Relaxed structures from a DFT study of interstitial H in amorphous In-Ga-Zn oxide (In:Ga:Zn = 1:1:2)

They can include metastable forms and reference structures, such as a clean host or a free molecule. Learned potentials proposed many of the starting structures, and made any amorphous part.

A periodic cell (Ga18HIn18O90Zn36, charge +1), relaxed in HSE06:
163
Lattice="12.7258 0 0 0 12.7258 0 0 0 12.7258" pbc="T T T"
In 3.429 2.136 0.073
In 6.558 5.97 0.104
Zn 10.814 7.284 0.11
Ga 0.676 8.914 0.253
O 12.458 1.048 0.388
O 9.885 2.453 0.422
O 4.39 3.931 0.357
O 9.909 12.246 0.351
Zn 0.785 5.608 0.584
O 7.611 7.729 0.595
O 12.306 10.357 0.775
O 12.594 7.362 0.942
O 2.305 8.483 0.865
Ga 8.434 3.28 1.141
In 0.961 12.151 1.101
H 6.249 2.637 1.217
O 12.282 4.318 1.314
O 2.232 1.201 1.446
Zn 8.407 11.643 1.441
Zn 10.78 0.906 1.649
O 2.571 5.504 1.592
Zn 3.565 9.725 1.585
O 9.464 9.806 1.614
O 6.993 2.208 1.666
Zn 0.428 2.538 1.773
O 5.587 9.834 1.859
O 5.579 5.881 2.007
Ga 8.795 8.126 1.995
O 10.254 6.948 2.095
Ga 4.191 4.64 2.184
Zn 10.772 5.028 2.399
Zn 2.398 7.257 2.404
O 2.417 11.054 2.413
In 11.155 10.675 2.59
O 9.061 4.072 2.657
O 4.456 2.841 2.838
Zn 12.069 7.542 2.836
Zn 3.14 0.119 2.867
In 5.736 7.775 2.885
O 11.702 1.966 2.983
O 0.004 12.091 2.978
O 4.994 0.034 3.074
O 10.026 12.33 3.068
O 3.771 8.308 3.223
Ga 5.805 11.135 3.206
O 7.521 11.726 3.185
Zn 5.965 1.635 3.349
O 7.703 8.018 3.439
O 1.459 2.9 3.548
O 11.955 9.182 3.755
O 1.021 6.904 3.881
O 3.39 4.878 4.06
Zn 0.308 1.045 4.204
Ga 3.21 2.986 4.157
Ga 8.165 3.795 4.213
In 1.066 4.839 4.194
O 11.63 4.867 4.196
In 1.138 10.794 4.216
Ga 8.912 11.779 4.38
Zn 11.042 2.938 4.469
O 2.106 0.046 4.604
O 7.191 5.167 4.794
O 5.384 10.338 4.77
O 6.935 2.438 4.864
O 5.561 7.39 5.083
In 7.705 7.084 5.311
In 4.014 8.839 5.296
O 9.379 10.286 5.347
O 9.356 3.039 5.386
Zn 4.334 5.903 5.431
O 1.987 9.327 5.395
Zn 11.016 5.893 5.685
Ga 1.339 7.591 5.672
O 12.365 10.919 5.691
O 12.138 1.917 5.818
O 3.38 2.281 5.81
O 9.769 7.33 5.784
In 11.173 9.184 5.8
O 8.871 0.099 5.93
Ga 2.984 0.504 6.161
O 1.337 4.557 6.207
Ga 8.143 1.769 6.254
Zn 6.422 4.021 6.274
O 2.958 7.085 6.433
O 12.387 7.408 6.398
Zn 5.682 11.073 6.499
Zn 10.821 1.026 6.816
O 4.616 12.607 6.817
O 4.805 4.729 6.874
Zn 0.004 3.381 7.018
In 2.982 3.752 7.331
O 11.095 4.651 7.313
O 4.445 9.619 7.273
In 9.135 11.046 7.309
Zn 0.228 11.62 7.339
O 7.5 7.357 7.408
O 1.801 0.064 7.459
O 7.84 4.543 7.531
O 6.906 1.559 7.656
O 7.101 10.411 7.671
O 9.443 2.039 7.807
Zn 9.339 7.707 7.752
Zn 6.123 8.645 7.811
O 10.309 9.39 7.923
O 11.097 12.2 7.867
Ga 9.504 3.893 7.984
Zn 12.014 6.319 8.12
Ga 5.332 0.821 8.229
O 1.259 2.901 8.449
Zn 3.405 6.702 8.391
In 2.856 10.108 8.431
O 4.027 2.026 8.625
O 0.848 10.23 8.573
In 6.724 5.777 8.855
O 5.283 7.285 8.954
Zn 8.174 1.156 9.119
O 3.195 4.892 9.124
O 0.762 6.09 9.163
O 10.479 6.997 9.196
In 2.184 1.109 9.268
O 8.78 11.975 9.256
O 2.955 8.333 9.641
Zn 7.087 10.91 9.6
Ga 10.614 12.256 9.629
O 3.093 11.75 9.744
O 5.959 12.529 9.707
O 9.338 4.123 9.825
Zn 10.954 8.93 9.866
Zn 4.341 3.524 9.979
O 6.067 4.229 10.075
In 1.319 4.289 10.117
O 0.523 0.312 10.236
Ga 9.638 5.842 10.418
Zn 1.358 7.381 10.432
O 7.914 6.533 10.527
O 11.27 10.828 10.546
In 0.676 10.919 10.517
O 10.619 1.074 10.571
In 4.768 8.369 10.736
Zn 7.678 3.562 10.813
O 6.72 9.425 10.808
O 2.741 2.634 10.914
O 7.638 1.57 11.038
O 12.528 3.252 11.175
O 0.353 8.858 11.159
Ga 12.3 1.455 11.299
Zn 8.151 8.265 11.448
Ga 6.29 0.334 11.482
Ga 3.578 11.626 11.502
O 1.722 5.768 11.637
O 10.038 8.669 11.662
Zn 9.278 0.955 11.965
O 10.55 5.633 11.955
O 4.895 6.79 12.005
O 4.374 10.06 12.001
O 4.524 0.44 12.092
O 1.879 11.352 12.173
Zn 11.168 3.872 12.389
Zn 3.454 5.615 12.42
Zn 10.525 10.469 12.421
O 7.717 4.345 12.606
O 7.122 11.865 12.588
Zn 6.186 10.202 12.719

A periodic cell (Ga18HIn18O90Zn36, charge -1), relaxed in r2SCAN:
163
Lattice="12.7258 0 0 0 12.7258 0 0 0 12.7258" pbc="T T T"
Zn 6.248 10.229 0.025
O 7.176 11.885 0.003
In 3.516 2.2 0.144
In 6.533 5.849 0.098
Zn 10.8 7.307 0.11
O 9.925 2.53 0.194
O 4.316 4.109 0.244
O 12.5 1.099 0.346
Ga 0.666 8.895 0.285
O 10.041 12.221 0.426
Zn 0.712 5.584 0.552
O 7.555 7.688 0.569
O 2.331 8.444 0.806
O 12.32 10.346 0.815
O 6.605 2.055 0.91
O 12.581 7.352 0.968
Ga 8.307 2.953 1.054
In 0.916 12.137 1.091
O 12.245 4.275 1.29
O 2.258 1.143 1.426
Zn 10.741 1.114 1.515
Zn 3.592 9.722 1.518
O 9.491 9.715 1.489
Zn 8.423 11.904 1.505
O 2.477 5.518 1.605
Zn 0.426 2.52 1.747
Ga 8.778 8.078 1.945
O 5.639 9.776 1.863
O 5.575 5.845 2.025
O 8.794 1.206 2.11
Ga 4.133 4.672 2.114
O 10.235 6.88 2.069
Zn 10.661 4.928 2.311
Zn 2.348 7.28 2.405
O 2.353 10.97 2.384
O 8.898 4.07 2.469
O 4.323 2.799 2.621
Zn 5.917 1.6 2.7
In 10.998 10.756 2.671
Zn 3.15 0.007 2.826
Zn 11.999 7.519 2.846
In 5.745 7.769 2.836
O 5.025 12.637 2.8
H 8.404 1.313 2.995
O 11.666 1.923 2.983
O 12.654 12.107 2.979
O 3.755 8.302 3.195
Ga 5.908 11.089 3.205
O 7.665 11.575 3.268
O 7.734 7.909 3.428
O 1.418 2.862 3.507
O 11.967 9.175 3.745
O 0.994 6.883 3.88
Ga 8.059 3.764 4.04
O 3.412 4.821 4.027
O 7.177 2.098 4.093
Ga 3.197 2.93 4.06
In 1.023 4.809 4.14
O 11.564 4.805 4.146
Zn 0.271 1.007 4.196
In 1.053 10.699 4.166
Ga 9.185 11.503 4.353
O 2.073 0.003 4.538
Zn 10.97 2.895 4.46
O 5.373 10.334 4.756
O 7.079 5.005 4.882
O 5.561 7.362 5.034
O 9.25 3.035 5.321
In 7.676 6.977 5.321
In 4.005 8.815 5.28
Zn 4.398 5.84 5.37
O 1.96 9.285 5.4
O 9.286 10.067 5.531
O 3.324 2.276 5.738
Zn 10.973 5.763 5.695
Ga 1.34 7.531 5.685
O 12.34 10.885 5.711
O 8.938 0.02 5.833
Ga 8.032 1.631 5.765
O 12.053 1.847 5.821
O 9.748 7.202 5.801
In 11.178 9.105 5.824
Ga 2.977 0.475 6.065
O 1.299 4.528 6.172
O 2.979 7.038 6.418
O 12.377 7.338 6.394
Zn 6.516 4.011 6.546
Zn 5.701 11.076 6.492
O 4.679 12.672 6.563
Zn 10.652 1.009 6.817
O 6.668 2.093 6.893
O 4.831 4.8 6.911
Zn 0.015 3.289 6.999
O 4.43 9.644 7.248
In 3.004 3.787 7.291
O 11.11 4.522 7.32
Zn 0.224 11.629 7.334
O 7.461 7.421 7.399
In 9.115 10.961 7.404
O 1.934 12.641 7.455
O 7.996 4.764 7.596
O 7.053 10.43 7.725
Ga 5.414 1.086 7.817
Zn 9.326 7.64 7.751
O 9.28 1.956 7.871
Zn 6.106 8.697 7.862
O 11.102 12.183 7.852
Ga 9.492 3.798 8.041
O 10.347 9.315 7.987
Zn 12.016 6.224 8.108
O 1.308 2.865 8.414
Zn 3.399 6.728 8.392
In 2.871 10.24 8.412
O 4.063 2.132 8.469
O 0.854 10.273 8.611
In 6.73 5.842 8.904
O 5.265 7.333 9.001
O 6.339 0.191 9.1
Zn 8.093 1.059 9.141
O 0.86 6.118 9.051
In 2.333 1.09 9.25
O 3.252 4.907 9.15
O 10.497 6.92 9.151
O 8.84 11.88 9.333
O 2.94 8.417 9.645
Zn 6.956 11.13 9.622
Ga 10.66 12.222 9.625
O 3.363 11.827 9.745
O 9.416 4.07 9.89
Zn 10.946 8.902 9.869
Zn 4.402 3.51 9.99
O 6.152 4.168 10.023
In 1.385 4.3 10.081
O 0.636 0.308 10.197
Ga 9.646 5.828 10.412
Zn 1.332 7.416 10.374
O 10.74 1.062 10.52
O 7.937 6.568 10.532
O 11.288 10.816 10.599
In 0.672 10.903 10.572
Zn 7.752 3.497 10.843
In 4.739 8.449 10.776
O 6.693 9.556 10.8
O 2.836 2.598 10.892
O 7.737 1.512 11.102
O 12.6 3.284 11.132
Ga 12.411 1.48 11.24
O 0.327 8.836 11.18
Zn 8.095 8.307 11.45
Ga 3.665 11.707 11.55
O 1.655 5.821 11.61
O 10.01 8.637 11.612
Zn 9.424 0.884 11.903
O 10.704 5.697 11.864
O 4.905 6.848 12.033
O 4.613 0.506 12.12
O 4.381 10.112 12.127
O 1.936 11.402 12.155
Ga 6.457 0.783 12.301
Zn 11.143 3.889 12.272
Zn 3.382 5.766 12.391
Zn 10.508 10.399 12.479
O 7.839 4.34 12.59

A periodic cell (Ga18HIn18O90Zn36, charge -1), relaxed in HSE06:
163
Lattice="12.7258 0 0 0 12.7258 0 0 0 12.7258" pbc="T T T"
Zn 6.224 10.246 0.028
O 7.16 11.891 0.019
In 3.484 2.174 0.099
In 6.554 5.869 0.141
Zn 10.806 7.304 0.104
O 9.92 2.536 0.191
O 12.509 1.097 0.349
O 4.284 4.055 0.271
Ga 0.679 8.908 0.294
O 10.033 12.224 0.42
Zn 0.729 5.599 0.561
O 7.581 7.683 0.573
O 2.328 8.455 0.841
O 12.334 10.358 0.818
O 6.616 2.046 0.92
O 12.584 7.365 0.961
Ga 8.307 2.952 1.056
In 0.924 12.144 1.096
O 12.244 4.288 1.28
O 2.269 1.15 1.42
Zn 10.741 1.114 1.512
O 9.52 9.698 1.502
Zn 8.422 11.922 1.509
O 2.497 5.529 1.593
Zn 3.586 9.715 1.564
Zn 0.41 2.536 1.755
O 5.628 9.767 1.873
O 5.552 5.853 2.023
Ga 8.787 8.079 1.958
O 8.799 1.207 2.115
Ga 4.126 4.653 2.119
O 10.241 6.882 2.068
Zn 10.658 4.932 2.312
Zn 2.356 7.27 2.421
O 2.349 10.984 2.393
O 8.895 4.064 2.47
Zn 5.905 1.6 2.706
O 4.341 2.817 2.686
In 11.005 10.759 2.678
Zn 3.154 0.015 2.828
Zn 11.999 7.536 2.837
O 5.029 12.628 2.812
In 5.74 7.761 2.859
H 8.399 1.328 2.99
O 11.666 1.92 2.985
O 12.661 12.105 2.976
O 3.765 8.29 3.211
Ga 5.909 11.082 3.211
O 7.666 11.553 3.268
O 7.725 7.884 3.424
O 1.413 2.885 3.507
O 11.966 9.184 3.746
O 0.986 6.872 3.882
Ga 8.06 3.754 4.039
O 3.377 4.843 4.025
O 7.196 2.087 4.081
Ga 3.183 2.958 4.08
O 11.56 4.802 4.148
Zn 0.267 1.009 4.2
In 1.007 4.811 4.165
In 1.057 10.716 4.166
Ga 9.186 11.509 4.346
O 2.072 0.013 4.54
Zn 10.971 2.893 4.465
O 5.371 10.328 4.761
O 7.089 4.998 4.881
O 5.559 7.361 5.042
O 9.245 3.029 5.318
In 7.673 6.961 5.318
In 4.006 8.819 5.282
Zn 4.369 5.853 5.371
O 1.971 9.284 5.353
O 9.309 10.084 5.531
O 3.301 2.285 5.744
Zn 10.96 5.759 5.693
Ga 1.334 7.552 5.669
O 12.371 10.867 5.723
O 8.933 0.022 5.827
Ga 8.028 1.63 5.757
O 12.041 1.849 5.827
O 9.741 7.201 5.779
In 11.186 9.121 5.816
Ga 2.961 0.49 6.071
O 1.287 4.525 6.18
O 2.966 7.059 6.417
O 12.376 7.358 6.388
Zn 6.493 4.013 6.547
Zn 5.678 11.079 6.496
O 4.656 12.675 6.566
Zn 10.638 1.002 6.819
O 6.655 2.086 6.868
O 4.794 4.783 6.886
Zn 0.003 3.286 7.008
In 2.982 3.78 7.292
O 11.094 4.529 7.319
O 4.424 9.633 7.252
Zn 0.241 11.627 7.345
O 7.469 7.412 7.381
In 9.111 10.96 7.394
O 1.894 12.713 7.45
O 7.978 4.759 7.596
Zn 9.335 7.642 7.722
O 7.055 10.427 7.71
Ga 5.407 1.087 7.806
Zn 6.118 8.687 7.839
O 11.107 12.18 7.85
O 9.271 1.962 7.871
Ga 9.477 3.801 8.035
O 10.336 9.324 7.974
Zn 12.019 6.235 8.098
O 1.299 2.878 8.424
Zn 3.438 6.716 8.381
O 4.054 2.122 8.462
In 2.904 10.189 8.47
O 0.9 10.286 8.625
In 6.76 5.848 8.919
O 5.295 7.328 9
O 6.341 0.184 9.074
Zn 8.089 1.05 9.142
O 3.232 4.905 9.134
O 0.822 6.106 9.093
O 10.495 6.931 9.138
In 2.318 1.098 9.239
O 8.848 11.873 9.316
Zn 6.964 11.121 9.604
Ga 10.664 12.212 9.616
O 2.978 8.381 9.66
O 3.359 11.816 9.738
Zn 4.399 3.515 9.949
O 9.399 4.083 9.878
Zn 10.919 8.913 9.855
O 6.154 4.166 9.99
In 1.376 4.301 10.082
O 0.648 0.308 10.211
Ga 9.66 5.834 10.396
Zn 1.349 7.403 10.395
O 10.749 1.041 10.522
O 7.96 6.579 10.518
O 11.303 10.813 10.587
In 0.677 10.91 10.578
In 4.773 8.421 10.784
O 6.698 9.55 10.802
O 2.834 2.589 10.87
Zn 7.738 3.509 10.852
O 7.725 1.513 11.102
O 12.604 3.271 11.128
Ga 12.413 1.471 11.245
O 0.379 8.854 11.192
Zn 8.107 8.306 11.454
Ga 3.664 11.698 11.539
O 1.678 5.8 11.613
O 10.019 8.647 11.61
Zn 9.425 0.897 11.898
O 10.692 5.696 11.859
O 4.933 6.81 12.013
O 4.613 0.5 12.108
O 4.382 10.1 12.091
O 1.938 11.421 12.155
Ga 6.455 0.787 12.309
Zn 11.154 3.893 12.266
Zn 3.404 5.735 12.4
Zn 10.525 10.403 12.487
O 7.808 4.338 12.603

A periodic cell (Ga18In18O90Zn36), relaxed in r2SCAN:
162
Lattice="12.7258 0 0 0 12.7258 0 0 0 12.7258" pbc="T T T"
In 6.513 5.799 0.123
In 3.572 2.247 0.193
O 9.968 2.595 0.168
O 4.348 4.192 0.24
Zn 10.812 7.368 0.167
Ga 0.708 8.871 0.243
O 12.47 1.111 0.381
O 10.076 12.182 0.478
Zn 0.727 5.611 0.576
O 7.587 7.638 0.666
O 12.364 10.342 0.706
O 6.54 2.065 0.832
O 2.358 8.435 0.828
O 12.598 7.385 0.997
Ga 8.336 2.911 1.12
In 0.871 12.159 1.079
O 12.281 4.292 1.331
O 2.232 1.151 1.408
Zn 3.549 9.795 1.43
Zn 8.37 12.313 1.473
Zn 10.678 1.221 1.579
O 2.498 5.578 1.64
O 9.599 9.599 1.573
Zn 0.451 2.529 1.746
O 5.567 9.768 1.79
Ga 8.817 7.992 2.032
O 8.772 1.344 2.144
Ga 4.139 4.7 2.119
O 5.593 5.861 2.069
O 10.282 6.828 2.14
Zn 10.671 4.873 2.351
O 2.295 11.001 2.385
O 4.27 2.784 2.525
O 8.897 4.088 2.534
Zn 2.41 7.329 2.47
In 11.103 10.577 2.473
Zn 5.936 1.603 2.606
Zn 3.095 0.05 2.808
In 5.783 7.787 2.817
Zn 12.043 7.454 2.892
O 4.976 12.647 2.876
O 11.734 1.908 3.024
Ga 5.867 11.1 3.035
O 7.698 11.385 2.992
O 12.481 12.012 2.991
O 3.812 8.403 3.26
O 1.459 2.864 3.517
O 7.753 8.012 3.512
O 11.971 9.149 3.752
O 1.031 6.87 3.908
Ga 3.249 2.933 4.047
O 3.486 4.809 4.029
Ga 8.055 3.597 4.052
Zn 0.304 1.05 4.234
O 6.803 2.204 4.2
O 11.562 4.741 4.209
In 1.024 4.786 4.15
In 1.034 10.682 4.189
O 2.019 0.007 4.535
Zn 10.919 2.829 4.482
Ga 7.945 10.87 4.695
O 6.051 10.364 4.78
O 7.244 4.932 4.965
O 5.606 7.326 5.023
O 9.168 2.613 5.258
In 7.724 6.91 5.332
In 4.066 8.747 5.338
Zn 4.487 5.777 5.384
O 2.011 9.274 5.405
O 9.352 10.081 5.452
Ga 7.742 1.4 5.607
O 3.341 2.282 5.73
Zn 11.001 5.763 5.721
Ga 1.388 7.507 5.719
O 12.353 10.84 5.738
O 9.794 7.219 5.815
In 11.208 9.071 5.84
O 12.12 1.921 5.861
O 8.011 12.344 5.911
Ga 2.951 0.501 6.066
O 1.373 4.59 6.181
O 3.047 7.04 6.435
O 12.42 7.324 6.415
Zn 6.615 3.943 6.603
Zn 5.794 11.177 6.604
O 4.655 12.68 6.568
O 4.919 4.763 6.931
Zn 10.812 1.272 7.037
O 6.753 2.038 7.044
Zn 0.078 3.391 7.022
O 4.481 9.706 7.171
In 3.065 3.797 7.311
Zn 0.213 11.648 7.333
O 11.126 4.539 7.359
O 7.483 7.377 7.393
In 9.155 11.01 7.385
O 1.896 12.695 7.448
O 8.046 4.746 7.685
Zn 9.329 7.66 7.766
O 7.115 10.348 7.784
O 11.066 12.248 7.798
Ga 5.403 1.067 7.866
Zn 6.149 8.676 7.873
O 10.357 9.342 7.938
O 9.406 1.986 8.056
Zn 12.037 6.248 8.145
Ga 9.54 3.821 8.171
O 1.348 2.906 8.428
Zn 3.432 6.728 8.413
In 2.889 10.246 8.371
O 4.076 2.141 8.505
O 0.872 10.293 8.591
In 6.752 5.836 8.943
O 0.906 6.109 9.042
O 5.297 7.348 9.01
O 6.308 0.132 9.147
Zn 8.051 1.065 9.112
O 3.304 4.922 9.169
O 10.524 6.979 9.172
In 2.33 1.121 9.261
O 8.853 11.898 9.323
O 2.977 8.443 9.614
Ga 10.661 12.253 9.606
Zn 7.017 11.099 9.658
O 3.335 11.836 9.712
Zn 10.958 8.914 9.863
Zn 4.439 3.527 10.041
O 9.487 4.128 10
O 6.185 4.198 10.116
In 1.436 4.313 10.119
O 0.649 0.332 10.216
Zn 1.358 7.425 10.343
Ga 9.68 5.901 10.465
O 11.305 10.817 10.532
O 10.775 1.046 10.561
O 7.96 6.597 10.562
In 0.695 10.919 10.558
In 4.762 8.469 10.78
O 2.863 2.634 10.932
Zn 7.813 3.525 10.915
O 6.718 9.548 10.852
O 7.776 1.535 11.07
O 0.361 8.84 11.147
O 12.637 3.302 11.157
Ga 12.43 1.501 11.277
Zn 8.089 8.293 11.546
Ga 3.648 11.745 11.516
O 1.669 5.864 11.629
O 10.005 8.681 11.638
Zn 9.462 0.929 11.94
O 10.774 5.778 11.891
O 4.588 0.534 12.092
O 4.936 6.909 12.084
O 4.371 10.154 12.097
Ga 6.438 0.822 12.194
O 1.938 11.413 12.161
Zn 11.167 3.95 12.258
Zn 3.389 5.85 12.422
Zn 10.471 10.453 12.392
O 7.87 4.335 12.672
Zn 6.246 10.3 12.711
O 7.168 11.945 12.694
